Relaxed surfaces of Pd3Be2Li3 (P4mm)

Miller indices refer to the conventional cell with roughly a = 2.9 Å, c = 12.0 Å. A slab's termination, or an adsorbate's site, needn't be the most stable one. Unless it was free, the lattice is the bulk crystal's, which may come from another functional.

A (001) slab (2 Be, 3 Li and 3 Pd atoms), relaxed in r2SCAN with the first 3 atoms held:
8
Lattice="2.8987 0 0 0 2.8987 0 0 0 24.2292" pbc="T T F"
Be 0 0 11.217
Pd 1.449 1.449 12.368
Li 0 0 14.032
Li 1.449 1.449 7.121
Pd 0 0 8.8
Be 1.449 1.449 9.977
Pd 1.449 1.449 15.575
Li 0 0 17.108
